Relaxed structures from a DFT study of the etch step (*O)3Si(OH) + HF(g) + H2O(g) → (*O)2SiF(OH) + *OH + H2O(g) (HF breaking the Si-O back bond, with H2O as the proton's relay) on α-cristobalite SiO2(101) with 4.9 single silanols per nm²

They can include metastable forms and reference structures, such as a clean host or a free molecule. Learned potentials proposed many of the starting structures, and made any amorphous part.

A slab (FH19O65Si32), relaxed in r2SCAN+rVV10 with the first 40 atoms held:
117
Lattice="12.8567 0 0 -2.0524 12.6918 0 0 0 25" pbc="T T F"
H 7.08 2.814 6
H 3.353 5.987 6
H -0.375 9.16 6
H 8.755 12.333 6
H 1.73 0.184 6.474
H 10.859 3.357 6.474
H 7.132 6.53 6.474
H 3.405 9.703 6.474
O 5.86 1.102 7.332
O 2.133 4.275 7.332
O 11.262 7.448 7.332
O 7.535 10.621 7.332
Si 6.589 2.542 7.355
Si 2.862 5.715 7.355
Si -0.866 8.888 7.355
Si 8.264 12.061 7.355
Si 2.254 0.295 7.843
O 9.267 0.518 7.774
Si 11.383 3.467 7.843
O 5.539 3.691 7.774
Si 7.656 6.64 7.843
O 1.812 6.864 7.774
Si 3.929 9.813 7.843
O 10.941 10.037 7.774
O 0 2.816 7.898
O 9.129 5.989 7.898
O 5.402 9.162 7.898
O 1.675 12.335 7.898
Si 5.232 0.017 8.345
O 2.383 1.84 8.29
Si 1.505 3.19 8.345
O 11.512 5.013 8.29
Si 10.634 6.363 8.345
O 7.785 8.186 8.29
Si 6.907 9.536 8.345
O 4.058 11.358 8.29
O 7.806 2.577 8.414
O 4.078 5.75 8.414
O 0.351 8.923 8.414
O 9.481 12.096 8.414
Si 9.104 1.722 8.853
O 10.411 2.67 8.867
Si 5.372 4.892 8.851
O 6.681 5.84 8.865
Si 1.653 8.066 8.851
O 2.953 9.024 8.861
Si 10.779 11.234 8.85
O -0.777 12.194 8.865
O 5.273 0.661 9.822
O 1.499 3.822 9.83
O 10.686 6.986 9.831
O 6.944 10.177 9.823
O 5.119 4.324 10.34
O 10.581 10.631 10.336
O 8.906 1.177 10.368
O 1.483 7.502 10.351
O 9.218 5.311 11.21
O 5.519 8.491 11.238
O 1.76 11.689 11.22
Si 4.607 0.407 11.264
O 0.096 2.186 11.326
Si 0.875 3.613 11.301
Si 10.021 6.72 11.274
Si 6.298 9.91 11.271
O 3.593 1.61 11.608
O 8.995 7.93 11.588
O 5.286 11.122 11.617
O -0.134 4.812 11.664
Si 9.381 1.376 11.899
Si 5.653 4.5 11.858
Si 1.967 7.72 11.883
Si 11.074 10.829 11.865
O 7.125 3.857 11.966
O 10.851 0.752 12.139
O 3.437 7.101 12.125
O -0.299 10.244 12.088
O -1.682 12.403 12.213
Si 8.629 4.307 12.34
O 5.799 6.059 12.262
O 2.102 9.289 12.255
O 5.773 0.405 12.39
Si 12.41 1.086 12.373
O 9.481 2.924 12.355
O 2.07 3.622 12.386
O 11.149 6.725 12.429
Si 4.987 7.451 12.373
O 7.464 9.929 12.391
Si 1.238 10.646 12.352
Si 8.773 9.04 12.746
Si 3.363 2.731 12.759
Si -0.339 5.94 12.826
O 0.903 6.975 12.828
O 10.044 10.042 12.833
Si 5.037 12.238 12.761
O 8.358 0.564 12.873
O 4.65 3.708 12.85
O 8.707 5.088 13.757
O 5.219 8.143 13.832
O 1.418 11.353 13.812
O 12.558 1.631 13.909
H 0.585 1.846 14.237
O 2.994 1.996 14.163
H 8.728 7.387 14.247
H 6.118 8.08 14.184
O 8.427 8.301 14.153
H 2.287 11.257 14.221
O 4.727 11.523 14.188
H 3.306 1.093 14.285
O -0.401 5.316 14.301
H 5.03 10.615 14.304
H 9.204 4.665 14.484
H 11.702 4.813 14.639
H 9.569 1.138 14.85
H 11.114 1.389 14.896
O 10.271 1.544 15.374
H 10.237 2.921 15.445
F 10.305 3.939 15.479

A slab (FH19O65Si32), relaxed in r2SCAN+rVV10 with the first 40 atoms held:
117
Lattice="12.8567 0 0 -2.0524 12.6918 0 0 0 25" pbc="T T F"
H 7.08 2.814 6
H 3.353 5.987 6
H -0.375 9.16 6
H 8.755 12.333 6
H 1.73 0.184 6.474
H 10.859 3.357 6.474
H 7.132 6.53 6.474
H 3.405 9.703 6.474
O 5.86 1.102 7.332
O 2.133 4.275 7.332
O 11.262 7.448 7.332
O 7.535 10.621 7.332
Si 6.589 2.542 7.355
Si 2.862 5.715 7.355
Si -0.866 8.888 7.355
Si 8.264 12.061 7.355
Si 2.254 0.295 7.843
O 9.267 0.518 7.774
Si 11.383 3.467 7.843
O 5.539 3.691 7.774
Si 7.656 6.64 7.843
O 1.812 6.864 7.774
Si 3.929 9.813 7.843
O 10.941 10.037 7.774
O 0 2.816 7.898
O 9.129 5.989 7.898
O 5.402 9.162 7.898
O 1.675 12.335 7.898
Si 5.232 0.017 8.345
O 2.383 1.84 8.29
Si 1.505 3.19 8.345
O 11.512 5.013 8.29
Si 10.634 6.363 8.345
O 7.785 8.186 8.29
Si 6.907 9.536 8.345
O 4.058 11.358 8.29
O 7.806 2.577 8.414
O 4.078 5.75 8.414
O 0.351 8.923 8.414
O 9.481 12.096 8.414
Si 9.105 1.721 8.849
Si 5.377 4.893 8.844
O 10.408 2.674 8.864
O 6.681 5.846 8.864
Si 1.651 8.063 8.855
O 2.952 9.022 8.863
Si 10.779 11.238 8.855
O -0.774 12.192 8.865
O 5.238 0.655 9.826
O 1.546 3.811 9.833
O 10.674 6.993 9.828
O 6.915 10.185 9.826
O 8.901 1.154 10.347
O 5.166 4.305 10.33
O 1.477 7.478 10.351
O 10.575 10.671 10.354
O 5.524 8.488 11.245
Si 4.589 0.406 11.278
O 0.091 2.17 11.281
Si 0.898 3.574 11.287
O 9.272 5.323 11.289
Si 10.038 6.746 11.284
Si 6.285 9.914 11.284
O 1.775 11.673 11.275
O 3.571 1.606 11.639
O -0.105 4.795 11.615
O 9.008 7.944 11.61
O 5.252 11.094 11.683
Si 5.716 4.5 11.838
Si 9.426 1.342 11.867
Si 1.985 7.676 11.879
Si 11.08 10.853 11.884
O 10.889 0.697 12.047
O 7.178 3.841 11.992
O 3.46 7.06 12.098
O -0.305 10.223 12.067
O 5.856 6.061 12.221
O 9.556 2.895 12.289
O 2.091 9.243 12.251
O -1.652 12.412 12.292
O 5.781 0.444 12.373
Si 12.42 1.095 12.38
O 2.057 3.571 12.419
Si 8.694 4.262 12.366
O 11.205 6.776 12.403
Si 5.006 7.428 12.364
O 7.463 9.94 12.392
Si 1.23 10.603 12.374
O 8.388 0.554 12.828
Si 3.409 2.759 12.769
O 4.685 3.739 12.821
Si -0.328 5.913 12.769
O 0.954 6.891 12.847
Si 8.776 9.066 12.756
O 10.047 10.06 12.846
Si 5.044 12.288 12.751
O 8.837 4.97 13.824
O 5.211 8.073 13.842
O -0.19 1.68 13.875
O 1.359 11.238 13.862
H -0.392 2.604 14.061
O -0.564 5.155 14.189
H 6.116 8.071 14.179
O 8.423 8.335 14.169
O 4.671 11.717 14.243
O 3.342 2.112 14.264
H 8.762 7.442 14.297
H 2.238 11.251 14.254
H 2.574 1.571 14.48
H 8.4 4.447 14.527
H 11.393 5.193 14.528
H 5.211 11.016 14.618
H 4.991 1.747 15.077
H 6.12 0.674 15.185
H 6.882 2.549 15.395
F 7.629 3.207 15.39
O 5.846 1.549 15.5

A slab (FH19O65Si32), relaxed in r2SCAN+rVV10 with the first 40 atoms held:
117
Lattice="12.8567 0 0 -2.0524 12.6918 0 0 0 25" pbc="T T F"
H 7.08 2.814 6
H 3.353 5.987 6
H -0.375 9.16 6
H 8.755 12.333 6
H 1.73 0.184 6.474
H 10.859 3.357 6.474
H 7.132 6.53 6.474
H 3.405 9.703 6.474
O 5.86 1.102 7.332
O 2.133 4.275 7.332
O 11.262 7.448 7.332
O 7.535 10.621 7.332
Si 6.589 2.542 7.355
Si 2.862 5.715 7.355
Si -0.866 8.888 7.355
Si 8.264 12.061 7.355
Si 2.254 0.295 7.843
O 9.267 0.518 7.774
Si 11.383 3.467 7.843
O 5.539 3.691 7.774
Si 7.656 6.64 7.843
O 1.812 6.864 7.774
Si 3.929 9.813 7.843
O 10.941 10.037 7.774
O 0 2.816 7.898
O 9.129 5.989 7.898
O 5.402 9.162 7.898
O 1.675 12.335 7.898
Si 5.232 0.017 8.345
O 2.383 1.84 8.29
Si 1.505 3.19 8.345
O 11.512 5.013 8.29
Si 10.634 6.363 8.345
O 7.785 8.186 8.29
Si 6.907 9.536 8.345
O 4.058 11.358 8.29
O 7.806 2.577 8.414
O 4.078 5.75 8.414
O 0.351 8.923 8.414
O 9.481 12.096 8.414
Si 5.38 4.895 8.844
Si 9.102 1.72 8.854
O 10.408 2.671 8.865
O 6.682 5.848 8.864
Si 1.65 8.064 8.855
O 2.952 9.021 8.862
Si 10.779 11.238 8.855
O -0.774 12.193 8.864
O 5.239 0.652 9.831
O 1.532 3.796 9.84
O 10.66 6.993 9.828
O 6.95 10.181 9.819
O 5.189 4.321 10.338
O 8.874 1.17 10.357
O 1.466 7.489 10.353
O 10.579 10.673 10.355
O 5.476 8.518 11.212
Si 4.579 0.411 11.28
O 0.018 2.182 11.281
Si 0.853 3.57 11.283
O 9.247 5.311 11.265
Si 10.006 6.743 11.276
Si 6.272 9.927 11.253
O 1.749 11.685 11.269
O 3.568 1.622 11.63
O -0.126 4.813 11.595
O 8.972 7.94 11.602
O 5.256 11.141 11.57
Si 9.364 1.345 11.891
Si 5.682 4.549 11.86
Si 1.951 7.697 11.887
Si 11.049 10.87 11.895
O 10.825 0.697 12.072
O 7.133 3.88 12.1
O 3.43 7.091 12.115
O -0.331 10.262 12.115
O 5.827 6.111 12.231
O 9.493 2.899 12.323
O 2.053 9.263 12.264
O -1.711 12.431 12.298
O 5.755 0.433 12.398
Si 12.355 1.111 12.392
O 1.997 3.543 12.43
Si 8.674 4.295 12.391
O 11.169 6.775 12.4
Si 4.973 7.478 12.356
O 7.42 9.931 12.391
Si 1.21 10.634 12.391
Si 8.74 9.064 12.749
Si 5.011 12.228 12.741
Si 3.373 2.769 12.76
O 4.612 3.799 12.807
Si -0.359 5.918 12.758
O 0.917 6.905 12.844
O 10.008 10.062 12.834
O 8.308 0.57 12.85
O 8.877 5.039 13.819
O 5.194 8.17 13.814
O -0.266 1.702 13.882
O 1.375 11.295 13.864
H 6.413 1.989 14.113
H -0.414 2.637 14.059
O 4.663 11.485 14.14
O -0.594 5.14 14.168
H 6.078 8.081 14.195
O 8.396 8.333 14.162
H 2.27 11.339 14.224
O 3.369 2.122 14.257
H 8.768 7.455 14.3
H 4.998 10.592 14.278
H 2.759 1.401 14.443
H 8.213 4.811 14.513
H 11.37 5.201 14.523
H 5.125 2.181 14.916
O 6.098 2.223 14.995
H 6.571 3.546 15.295
F 6.95 4.455 15.456

A slab (FH19O65Si32), relaxed in r2SCAN+rVV10 with the first 40 atoms held:
117
Lattice="12.8567 0 0 -2.0524 12.6918 0 0 0 25" pbc="T T F"
H 7.08 2.814 6
H 3.353 5.987 6
H -0.375 9.16 6
H 8.755 12.333 6
H 1.73 0.184 6.474
H 10.859 3.357 6.474
H 7.132 6.53 6.474
H 3.405 9.703 6.474
O 5.86 1.102 7.332
O 2.133 4.275 7.332
O 11.262 7.448 7.332
O 7.535 10.621 7.332
Si 6.589 2.542 7.355
Si 2.862 5.715 7.355
Si -0.866 8.888 7.355
Si 8.264 12.061 7.355
Si 2.254 0.295 7.843
O 9.267 0.518 7.774
Si 11.383 3.467 7.843
O 5.539 3.691 7.774
Si 7.656 6.64 7.843
O 1.812 6.864 7.774
Si 3.929 9.813 7.843
O 10.941 10.037 7.774
O 0 2.816 7.898
O 9.129 5.989 7.898
O 5.402 9.162 7.898
O 1.675 12.335 7.898
Si 5.232 0.017 8.345
O 2.383 1.84 8.29
Si 1.505 3.19 8.345
O 11.512 5.013 8.29
Si 10.634 6.363 8.345
O 7.785 8.186 8.29
Si 6.907 9.536 8.345
O 4.058 11.358 8.29
O 7.806 2.577 8.414
O 4.078 5.75 8.414
O 0.351 8.923 8.414
O 9.481 12.096 8.414
Si 9.109 1.72 8.849
Si 10.775 11.236 8.85
O 10.407 2.678 8.864
Si 5.378 4.894 8.856
O 6.681 5.848 8.863
Si 1.65 8.065 8.855
O 2.953 9.021 8.863
O -0.774 12.187 8.865
O 1.523 3.847 9.813
O 10.661 7.01 9.821
O 6.956 10.183 9.816
O 5.226 0.614 9.853
O 10.522 10.656 10.333
O 8.939 1.144 10.351
O 5.203 4.337 10.366
O 1.463 7.497 10.356
O 0.128 2.149 11.242
O 9.205 5.35 11.234
O 5.474 8.518 11.203
Si 6.274 9.924 11.244
Si 4.6 0.408 11.33
Si 0.869 3.589 11.259
Si 9.992 6.766 11.261
O 1.738 11.705 11.385
O -0.177 4.773 11.599
O 8.969 7.966 11.6
O 5.258 11.141 11.557
O 3.632 1.648 11.691
Si 9.438 1.37 11.875
Si 5.679 4.559 11.901
Si 1.93 7.704 11.896
Si 11.051 10.834 11.852
O -0.351 10.161 11.981
O 10.906 0.764 12.135
O 3.412 7.105 12.128
O 9.531 2.935 12.249
O 7.149 3.942 12.156
O -1.647 12.396 12.231
O 5.799 6.128 12.274
O 2.033 9.261 12.3
O 5.794 0.394 12.436
Si 12.467 1.1 12.374
O 2.045 3.655 12.36
Si 8.7 4.312 12.376
O 11.149 6.777 12.391
Si 4.953 7.499 12.359
O 7.415 9.946 12.387
Si 1.138 10.607 12.426
Si -0.39 5.905 12.742
Si 8.737 9.086 12.749
Si 5.093 12.248 12.718
O 8.38 0.592 12.826
Si 3.351 2.807 12.796
O 0.891 6.884 12.829
O 10.007 10.079 12.836
O 4.635 3.794 12.867
O -0.148 1.764 13.84
O 8.943 4.978 13.845
O 5.172 8.238 13.802
O 1.066 11.151 13.933
H 0.763 1.744 14.168
O 2.93 2.2 14.231
H 9.86 4.962 14.155
O -0.758 5.193 14.161
H 6.072 8.192 14.154
O 8.371 8.367 14.164
H 4.924 10.52 14.161
O 4.991 11.485 14.164
H 8.769 7.509 14.347
H -0.317 4.363 14.373
H 1.701 11.727 14.377
H 3.508 1.581 14.712
F 4.384 0.359 15.465
H 4.985 12.508 15.572
H 5.333 0.475 15.793
H 7.14 1.312 16.003
O 6.675 0.49 16.188

A slab (FH17O64Si32), relaxed in r2SCAN+rVV10 with the first 40 atoms held:
114
Lattice="12.8567 0 0 -2.0524 12.6918 0 0 0 25" pbc="T T F"
H 7.08 2.814 6
H 3.353 5.987 6
H -0.375 9.16 6
H 8.755 12.333 6
H 1.73 0.184 6.474
H 10.859 3.357 6.474
H 7.132 6.53 6.474
H 3.405 9.703 6.474
O 5.86 1.102 7.332
O 2.133 4.275 7.332
O 11.262 7.448 7.332
O 7.535 10.621 7.332
Si 6.589 2.542 7.355
Si 2.862 5.715 7.355
Si -0.866 8.888 7.355
Si 8.264 12.061 7.355
Si 2.254 0.295 7.843
O 9.267 0.518 7.774
Si 11.383 3.467 7.843
O 5.539 3.691 7.774
Si 7.656 6.64 7.843
O 1.812 6.864 7.774
Si 3.929 9.813 7.843
O 10.941 10.037 7.774
O 0 2.816 7.898
O 9.129 5.989 7.898
O 5.402 9.162 7.898
O 1.675 12.335 7.898
Si 5.232 0.017 8.345
O 2.383 1.84 8.29
Si 1.505 3.19 8.345
O 11.512 5.013 8.29
Si 10.634 6.363 8.345
O 7.785 8.186 8.29
Si 6.907 9.536 8.345
O 4.058 11.358 8.29
O 7.806 2.577 8.414
O 4.078 5.75 8.414
O 0.351 8.923 8.414
O 9.481 12.096 8.414
Si 9.104 1.718 8.853
O 10.405 2.672 8.865
Si 5.378 4.893 8.855
O 6.679 5.848 8.861
Si 1.649 8.065 8.854
O 2.952 9.022 8.861
Si 10.781 11.238 8.854
O -0.773 12.194 8.861
O 5.278 0.637 9.837
O 1.507 3.845 9.816
O 10.638 7.019 9.818
O 6.954 10.168 9.823
O 8.893 1.123 10.35
O 5.191 4.318 10.352
O 1.449 7.506 10.354
O 10.603 10.671 10.355
H 5.246 11.873 10.908
O -0.026 2.251 11.234
Si 0.796 3.647 11.246
O 9.066 5.48 11.248
Si 6.227 9.924 11.241
Si 4.543 0.5 11.269
Si 9.931 6.849 11.255
O 5.484 8.489 11.262
O 1.754 11.756 11.318
O 3.467 1.693 11.478
O -0.198 4.882 11.546
O 5.113 11.09 11.455
O 8.966 8.105 11.561
Si 9.359 1.453 11.877
Si 5.628 4.522 11.901
Si 1.903 7.734 11.895
Si 11.046 10.942 11.893
O 9.527 3.041 12.101
O 3.37 7.117 12.143
O 10.802 0.809 12.184
O 7.103 3.92 12.167
O -0.34 10.353 12.186
O -1.714 12.521 12.208
O 5.731 6.082 12.292
O 2.016 9.302 12.26
O 5.654 0.702 12.414
Si 12.357 1.195 12.378
O 1.946 3.659 12.384
Si 8.643 4.37 12.356
O 11.085 6.832 12.391
Si 4.921 7.471 12.402
O 7.352 10.021 12.4
Si 1.218 10.693 12.425
Si 3.261 2.764 12.688
Si -0.441 5.972 12.723
Si 8.702 9.191 12.74
O 4.553 3.728 12.811
O 0.829 6.967 12.833
O 9.963 10.2 12.84
O 8.269 0.793 12.862
Si 6.82 0.529 13.51
O -0.236 1.86 13.84
O 8.907 4.971 13.842
O 5.106 8.165 13.857
H 4.963 11.028 13.861
O 1.449 11.338 13.903
O 2.888 1.997 14.075
O -0.796 5.219 14.122
O 8.366 8.448 14.145
H 0.676 1.805 14.16
H 9.821 4.938 14.157
H 6 8.197 14.218
H 3.34 1.176 14.299
H -0.37 4.376 14.308
H 2.335 11.251 14.278
O 4.624 11.814 14.299
H 8.838 7.639 14.367
F 6.551 1.627 14.607

A slab (FH17O64Si32), relaxed in r2SCAN+rVV10 with the first 40 atoms held:
114
Lattice="12.8567 0 0 -2.0524 12.6918 0 0 0 25" pbc="T T F"
H 7.08 2.814 6
H 3.353 5.987 6
H -0.375 9.16 6
H 8.755 12.333 6
H 1.73 0.184 6.474
H 10.859 3.357 6.474
H 7.132 6.53 6.474
H 3.405 9.703 6.474
O 5.86 1.102 7.332
O 2.133 4.275 7.332
O 11.262 7.448 7.332
O 7.535 10.621 7.332
Si 6.589 2.542 7.355
Si 2.862 5.715 7.355
Si -0.866 8.888 7.355
Si 8.264 12.061 7.355
Si 2.254 0.295 7.843
O 9.267 0.518 7.774
Si 11.383 3.467 7.843
O 5.539 3.691 7.774
Si 7.656 6.64 7.843
O 1.812 6.864 7.774
Si 3.929 9.813 7.843
O 10.941 10.037 7.774
O 0 2.816 7.898
O 9.129 5.989 7.898
O 5.402 9.162 7.898
O 1.675 12.335 7.898
Si 5.232 0.017 8.345
O 2.383 1.84 8.29
Si 1.505 3.19 8.345
O 11.512 5.013 8.29
Si 10.634 6.363 8.345
O 7.785 8.186 8.29
Si 6.907 9.536 8.345
O 4.058 11.358 8.29
O 7.806 2.577 8.414
O 4.078 5.75 8.414
O 0.351 8.923 8.414
O 9.481 12.096 8.414
Si 9.104 1.719 8.855
O 10.407 2.672 8.866
Si 5.377 4.894 8.856
O 6.68 5.847 8.862
Si 1.645 8.065 8.851
O 2.953 9.016 8.864
Si 10.783 11.238 8.854
O -0.773 12.196 8.86
O 5.287 0.635 9.837
O 1.523 3.843 9.815
O 10.646 7.017 9.817
O 6.959 10.139 9.837
O 1.397 7.502 10.341
O 8.892 1.138 10.358
O 5.179 4.34 10.362
O 10.616 10.679 10.357
H 5.295 11.837 10.931
O -0.006 2.219 11.204
Si 0.81 3.618 11.238
O 9.087 5.448 11.224
Si 4.564 0.462 11.269
Si 9.946 6.824 11.253
O 5.485 8.47 11.294
Si 6.267 9.888 11.275
O 1.808 11.701 11.303
O 3.465 1.633 11.491
O -0.195 4.839 11.544
O 5.166 11.069 11.498
O 8.974 8.068 11.575
Si 9.363 1.447 11.888
Si 5.613 4.507 11.915
Si 1.881 7.69 11.873
Si 11.064 10.939 11.895
O 3.346 7.037 12.034
O 10.812 0.806 12.171
O 9.519 3.031 12.156
O 7.099 3.922 12.155
O -0.316 10.352 12.176
O -1.697 12.515 12.231
O 2.021 9.248 12.276
O 5.674 0.673 12.414
Si 12.367 1.188 12.366
O 1.957 3.617 12.381
Si 8.636 4.37 12.352
O 5.69 6.055 12.376
O 11.1 6.791 12.385
Si 4.868 7.445 12.385
O 7.392 9.956 12.43
Si 1.247 10.658 12.418
Si 3.262 2.713 12.692
Si -0.439 5.921 12.728
O 4.556 3.676 12.813
O 0.835 6.915 12.836
Si 8.758 9.145 12.777
O 9.986 10.198 12.834
O 8.287 0.762 12.872
Si 6.836 0.495 13.514
O -0.238 1.893 13.814
O 8.861 5.029 13.823
O 5.003 8.233 13.799
H 5.007 10.997 13.89
O 1.491 11.32 13.888
H 0.669 1.829 14.149
O 2.891 1.951 14.082
O -0.784 5.153 14.119
H -0.463 4.249 14.226
H 9.769 5.031 14.157
H 8.563 7.447 14.223
O 8.637 8.407 14.206
H 2.394 11.268 14.233
H 3.287 1.092 14.268
O 4.628 11.78 14.303
F 6.565 1.594 14.61
H 4.928 7.756 14.627

A slab (FH17O64Si32), relaxed in r2SCAN+rVV10 with the first 40 atoms held:
114
Lattice="12.8567 0 0 -2.0524 12.6918 0 0 0 25" pbc="T T F"
H 7.08 2.814 6
H 3.353 5.987 6
H -0.375 9.16 6
H 8.755 12.333 6
H 1.73 0.184 6.474
H 10.859 3.357 6.474
H 7.132 6.53 6.474
H 3.405 9.703 6.474
O 5.86 1.102 7.332
O 2.133 4.275 7.332
O 11.262 7.448 7.332
O 7.535 10.621 7.332
Si 6.589 2.542 7.355
Si 2.862 5.715 7.355
Si -0.866 8.888 7.355
Si 8.264 12.061 7.355
Si 2.254 0.295 7.843
O 9.267 0.518 7.774
Si 11.383 3.467 7.843
O 5.539 3.691 7.774
Si 7.656 6.64 7.843
O 1.812 6.864 7.774
Si 3.929 9.813 7.843
O 10.941 10.037 7.774
O 0 2.816 7.898
O 9.129 5.989 7.898
O 5.402 9.162 7.898
O 1.675 12.335 7.898
Si 5.232 0.017 8.345
O 2.383 1.84 8.29
Si 1.505 3.19 8.345
O 11.512 5.013 8.29
Si 10.634 6.363 8.345
O 7.785 8.186 8.29
Si 6.907 9.536 8.345
O 4.058 11.358 8.29
O 7.806 2.577 8.414
O 4.078 5.75 8.414
O 0.351 8.923 8.414
O 9.481 12.096 8.414
O 10.409 2.67 8.848
Si 9.108 1.717 8.853
Si 5.375 4.891 8.856
O 6.677 5.846 8.859
Si 1.645 8.06 8.851
O 2.953 9.014 8.869
Si 10.771 11.24 8.852
O -0.771 12.181 8.864
O 1.586 3.881 9.795
O 10.716 7.047 9.8
O 6.888 10.157 9.841
O 5.265 0.554 9.88
O 1.422 7.456 10.335
O 8.973 1.159 10.365
O 5.179 4.321 10.359
O 10.473 10.726 10.354
O 0.239 2.153 11.184
Si 0.958 3.598 11.242
O 8.98 5.666 11.18
Si 10.005 6.904 11.229
O 5.578 8.347 11.233
O 1.651 11.582 11.223
Si 4.563 0.262 11.305
Si 6.254 9.822 11.279
O 9.152 8.225 11.546
O 3.602 1.513 11.641
O -0.12 4.743 11.588
O 9.783 3.284 11.743
O 5.129 10.91 11.687
Si 9.554 1.68 11.793
Si 5.712 4.445 11.886
Si 1.879 7.643 11.874
Si 10.987 10.921 11.873
O 7.223 3.914 12.022
O -0.463 10.151 11.986
O 10.951 0.935 12.126
O 3.378 7.077 12.072
Si 8.739 4.433 12.203
O 2.148 3.628 12.34
O 1.909 9.195 12.285
Si 1.05 10.56 12.342
O -1.618 12.469 12.255
Si 12.522 1.19 12.356
O 5.73 5.987 12.377
O 11.139 6.723 12.369
Si 4.928 7.375 12.36
O 7.376 9.932 12.431
O 5.637 0.108 12.536
Si 3.396 2.678 12.745
Si -0.409 5.845 12.733
O 4.734 3.576 12.839
O 0.873 6.825 12.842
Si 8.762 9.186 12.781
O 9.928 10.293 12.923
O 8.485 1.463 12.966
Si 4.509 11.569 13.015
H 8.559 0.733 13.584
O 9.002 4.924 13.732
O -0.077 1.911 13.797
O 5.04 8.123 13.818
O 1.077 11.265 13.808
O 3.653 10.556 13.94
H 9.917 4.873 14.045
F 5.674 12.005 14.008
H 0.835 1.872 14.127
O -0.787 5.099 14.13
O 8.455 8.353 14.14
H 4.023 9.659 14.054
O 2.955 1.997 14.161
H 5.922 8.169 14.209
H 3.244 1.09 14.313
H -0.444 4.205 14.255
H 8.906 7.518 14.295
H 1.9 11.044 14.273
